Relaxed point defects in CuAsO2 (Pbcm)

Each is one defect in a periodic cell, named by the atoms that it adds and removes. Nearby atoms may have rearranged, and its site needn't be the most stable one. Unless it was free, the lattice is the bulk crystal's, which may come from another functional.

As in place of one O atom (As17Cu16O31, charge +2, atomic moments summing to 0.7 μB), loosely relaxed in r2SCAN+rVV10:
64
Lattice="-9.0159 0 -5.3793 -9.0159 0 5.3793 0 9.1625 -5.3793" pbc="T T T"
O -10.379 9.133 -9.41
O -10.348 6.856 -8.083
O -10.287 4.597 -6.806
As -11.26 6.091 -6.698
As -6.8 6.18 -6.715
Cu -8.995 3.672 -5.814
Cu -9.056 0.035 -5.364
O -7.576 2.474 -5.406
Cu -13.501 4.766 -5.39
O -14.851 6.864 -5.359
O -10.312 6.898 -5.392
O -5.856 7.075 -5.423
Cu -13.528 9.138 -5.369
Cu -8.962 9.141 -5.367
As -11.321 3.027 -4.041
As -6.467 3.211 -4.035
O -3.167 4.519 -4.041
O -12.212 4.565 -4.035
As -8.11 5.058 -4.039
As -15.834 7.645 -4.035
As -11.276 7.641 -4.036
As -2.314 7.619 -4.036
As -6.845 7.734 -4.035
O -14.865 9.14 -4.047
O -10.289 9.127 -4.033
Cu -17.985 4.729 -2.765
Cu -9.056 0.04 -2.699
O -12.261 2.28 -2.681
O -3.141 2.281 -2.694
O -7.562 2.483 -2.653
Cu -4.498 4.54 -2.709
Cu -13.508 4.711 -2.677
O -14.849 6.888 -2.703
O -10.311 6.891 -2.684
Cu -13.533 9.131 -2.719
Cu -8.958 9.129 -2.702
Cu -13.632 0.042 -2.642
O -5.858 7.077 -2.646
Cu -8.98 3.682 -2.241
O -12.238 0.011 -1.36
O -7.724 0.11 -1.39
As -15.665 1.517 -1.357
As -11.263 1.498 -1.368
O -5.788 4.701 -1.385
As -11.259 6.092 -1.374
As -6.802 6.175 -1.357
O -3.229 0.01 -1.348
As -6.645 1.516 -1.325
As -2.25 1.495 -1.33
O -10.286 4.597 -1.256
O -14.809 4.699 -1.309
Cu -4.614 0.044 -0.052
O -12.159 2.268 0.003
O -7.563 2.326 0.006
O -3.251 2.259 -0.006
Cu -13.517 4.544 0.013
O -10.347 6.874 0.002
Cu -8.969 4.723 0.083
O -5.868 0.085 1.343
As -11.187 3.036 1.339
O -7.596 4.601 1.349
As -6.605 3.114 1.35
O -7.569 2.325 2.691
O -7.724 0.106 4.084

As in place of one O atom (As17Cu16O31, charge -2, atomic moments summing to 0.9 μB), loosely relaxed in r2SCAN+rVV10:
64
Lattice="-9.0159 0 -5.3793 -9.0159 0 5.3793 0 9.1625 -5.3793" pbc="T T T"
O -10.283 9.042 -9.309
O -10.419 6.769 -8.063
O -10.366 4.582 -6.75
As -11.385 6.048 -6.701
As -6.602 5.993 -6.598
Cu -9.045 4.49 -5.41
O -10.419 6.834 -5.377
O -5.655 6.912 -5.37
Cu -4.23 9.115 -5.37
As -8.437 1.874 -5.327
O -14.84 6.695 -5.328
O -3.227 4.539 -4.149
O -12.123 4.58 -4.138
O -7.673 4.684 -4.106
As -11.375 7.729 -4.088
As -11.145 3.094 -4.01
As -6.732 3.122 -4.025
As -15.721 7.518 -3.98
As -6.585 7.73 -4.029
O -10.235 9.087 -4.003
O -5.511 9.125 -4.034
As -2.394 7.674 -3.936
O -14.73 8.99 -3.911
Cu -4.712 4.394 -2.977
Cu -0.041 4.702 -2.765
O -12.19 2.35 -2.715
O -3.048 2.35 -2.732
Cu -13.31 4.766 -2.699
Cu -8.893 4.871 -2.661
O -5.769 6.839 -2.686
O -10.532 6.901 -2.701
Cu -8.771 8.666 -2.709
Cu -13.349 9.056 -2.696
Cu -8.924 0.089 -2.632
O -14.751 6.736 -2.644
O -7.547 2.532 -2.492
Cu -14.102 0.628 -2.113
O -12.336 0.024 -1.536
As -2.048 1.545 -1.453
O -3.011 0.041 -1.4
As -11.286 1.377 -1.425
O -5.723 4.561 -1.415
O -10.329 4.708 -1.377
As -6.847 6.127 -1.385
O -7.621 0.236 -1.263
O -14.539 4.608 -1.283
As -11.445 6.093 -1.338
As -6.575 1.694 -1.222
O -7.867 7.802 -1.244
Cu -13.874 3.26 -0.065
Cu -4.391 4.642 -0.134
Cu -8.949 4.931 -0.096
Cu -15.038 1.028 0.006
O -12.145 2.283 -0.03
O -2.945 2.265 -0.032
O -10.514 6.898 0.033
Cu -8.932 0.102 0.06
O -7.49 2.467 0.138
Cu -8.809 8.609 0.173
As -11.16 3.179 1.278
As -6.577 3.524 1.318
O -7.679 4.937 1.274
O -7.536 2.997 2.728
As -7.312 1.278 3.379

As in place of one O atom (As17Cu16O31, charge -4, atomic moments summing to 0.8 μB), loosely relaxed in r2SCAN+rVV10:
64
Lattice="-9.0159 0 -5.3793 -9.0159 0 5.3793 0 9.1625 -5.3793" pbc="T T T"
O -10.191 9.048 -9.412
O -10.391 6.81 -8.101
As -11.45 6.102 -6.797
O -10.409 4.658 -6.702
As -6.617 5.918 -6.541
Cu -9.048 4.872 -5.379
O -10.555 6.934 -5.437
O -5.688 6.924 -5.358
As -8.424 2.207 -5.323
O -14.87 6.664 -5.305
Cu -4.248 9.121 -5.266
Cu -17.49 8.938 -5.243
O -3.184 4.53 -4.089
O -12.148 4.588 -4.085
O -7.76 5.323 -4.136
As -11.458 7.84 -4.128
As -11.066 3.168 -4.017
As -6.563 3.167 -4.048
As -6.614 7.69 -3.967
As -2.32 7.714 -4.004
O -10.236 9.117 -4.002
As -15.726 7.441 -3.931
O -5.513 9.092 -3.927
O -14.707 8.887 -3.824
Cu -4.646 4.367 -2.906
Cu -8.979 5.109 -2.771
Cu -8.857 0.073 -2.687
O -12.076 2.326 -2.75
O -2.966 2.277 -2.739
Cu -13.385 4.642 -2.67
O -10.686 6.947 -2.742
Cu -8.721 8.58 -2.746
O -7.424 2.359 -2.576
O -14.739 6.593 -2.642
O -5.798 6.823 -2.614
Cu -13.373 9.05 -2.592
Cu -14.135 0.655 -1.978
O -12.328 0.036 -1.523
As -11.209 1.337 -1.465
O -10.4 4.727 -1.495
As -1.999 1.514 -1.406
O -5.677 4.436 -1.365
As -11.536 6.094 -1.368
As -6.927 6.08 -1.356
O -7.593 0.146 -1.253
O -3.037 0.059 -1.304
As -6.541 1.614 -1.236
O -14.546 4.535 -1.184
O -7.989 7.627 -1.214
Cu -13.881 2.865 -0.37
Cu -9.052 4.886 -0.166
O -11.997 2.296 -0.083
Cu -4.32 4.628 -0.15
O -2.882 2.334 -0.039
O -10.555 6.825 -0.011
Cu -8.891 0.038 0.087
O -7.517 2.417 0.072
Cu -15.208 0.972 0.173
As -6.636 3.517 1.224
O -7.785 4.886 1.213
As -11.109 3.192 1.292
O -7.557 2.96 2.639
Cu -9.059 4.487 2.713
As -7.388 1.26 3.459

As in place of one Cu atom (As17Cu15O32, charge +2), loosely relaxed in r2SCAN+rVV10:
64
Lattice="-9.0159 0 -5.3793 -9.0159 0 5.3793 0 9.1625 -5.3793" pbc="T T T"
O -10.343 9.101 -9.415
O -10.498 6.795 -8.11
O -10.629 4.495 -6.932
As -11.504 6.074 -6.826
As -6.76 6.21 -6.71
O -12.158 9.09 -6.694
O -3.143 9.101 -6.746
Cu -9.03 0.042 -5.366
As -9.269 4.712 -5.41
O -10.083 6.42 -5.359
O -14.859 6.907 -5.353
O -5.809 6.958 -5.366
Cu -13.482 9.126 -5.365
O -7.645 2.448 -5.318
O -3.198 4.484 -4.08
As -2.378 7.669 -4.086
O -10.194 8.933 -4.082
As -11.292 2.89 -4.028
As -6.698 3.244 -3.991
O -12.219 4.423 -4.013
O -7.697 4.771 -3.969
As -11.198 7.489 -4.047
As -15.817 7.714 -4.029
As -6.775 7.737 -4.014
Cu -13.405 9.024 -2.756
Cu -13.5 0.046 -2.665
Cu -9.01 0.038 -2.721
O -12.234 2.09 -2.708
O -3.195 2.184 -2.734
Cu -13.537 4.547 -2.679
Cu -9.065 4.578 -2.685
Cu -0.106 4.612 -2.69
Cu -4.382 4.698 -2.67
O -14.836 6.965 -2.673
O -5.808 6.986 -2.658
Cu -8.921 9.128 -2.7
O -7.672 2.513 -2.646
O -10.374 6.778 -2.638
O -7.67 0.161 -1.416
As -2.208 1.455 -1.387
O -5.744 4.696 -1.377
As -11.201 1.43 -1.34
As -15.722 1.637 -1.295
As -6.696 1.651 -1.343
O -10.354 4.559 -1.313
O -14.861 4.679 -1.347
As -11.383 6.028 -1.306
As -6.762 6.17 -1.343
Cu -8.957 -0.001 -0.071
Cu -4.492 0.004 -0.033
O -12.179 2.222 -0.022
O -3.201 2.182 -0.029
O -7.659 2.366 0.027
Cu -13.542 4.532 -0.023
Cu -4.492 4.543 0.009
Cu -9.043 4.615 0.029
O -10.425 6.829 0.007
O -5.793 0.055 1.344
As -11.245 2.977 1.329
O -14.795 0.009 1.35
As -6.735 3.146 1.39
O -7.756 4.626 1.394
O -7.683 2.394 2.74
O -7.695 0.157 4.094

As in place of one Cu atom (As17Cu15O32, charge +1, atomic moments summing to 0.7 μB), loosely relaxed in r2SCAN+rVV10:
64
Lattice="-9.0159 0 -5.3793 -9.0159 0 5.3793 0 9.1625 -5.3793" pbc="T T T"
O -10.345 9.12 -9.421
O -10.483 6.843 -8.115
O -10.646 4.528 -6.978
As -11.505 6.102 -6.838
As -6.761 6.227 -6.747
O -12.152 9.1 -6.686
O -3.146 9.156 -6.724
As -9.252 4.702 -5.451
Cu -8.951 9.124 -5.451
Cu -9.032 0.045 -5.371
O -10.19 6.47 -5.397
O -14.844 6.925 -5.378
O -5.806 6.935 -5.372
Cu -13.492 9.15 -5.371
O -7.668 2.449 -5.337
Cu -13.478 4.555 -5.345
O -3.225 4.497 -4.087
As -11.223 7.483 -4.055
As -2.374 7.681 -4.093
O -10.207 8.925 -4.093
As -11.25 2.926 -3.972
As -6.685 3.205 -3.99
O -12.196 4.45 -3.978
As -15.788 7.702 -4.031
As -6.771 7.697 -4.019
O -7.647 4.713 -3.9
Cu -13.492 0.015 -2.66
Cu -9.006 0.035 -2.721
O -12.264 2.143 -2.666
O -3.191 2.224 -2.71
O -7.644 2.417 -2.66
Cu -13.55 4.538 -2.674
Cu -9.062 4.547 -2.66
Cu -0.095 4.626 -2.726
Cu -4.415 4.668 -2.665
O -10.369 6.76 -2.663
O -5.812 6.928 -2.671
O -14.779 6.951 -2.703
Cu -13.422 9.085 -2.732
Cu -8.945 9.131 -2.704
O -7.658 0.111 -1.408
As -2.195 1.503 -1.362
O -14.893 4.674 -1.361
As -11.223 1.458 -1.332
As -15.732 1.638 -1.302
As -6.678 1.601 -1.34
O -10.379 4.555 -1.303
O -5.744 4.67 -1.333
As -11.382 6.034 -1.317
As -6.765 6.139 -1.334
Cu -4.495 0.041 -0.011
O -12.192 2.215 0.009
O -3.159 2.237 -0.003
O -7.65 2.336 0.018
Cu -13.577 4.534 -0.027
Cu -9.042 4.607 0.02
O -10.421 6.847 -0.009
As -11.249 3.008 1.336
O -14.801 0.02 1.35
O -5.797 0.023 1.363
As -6.723 3.129 1.373
O -7.728 4.613 1.365
O -7.683 2.38 2.72
O -7.705 0.153 4.082
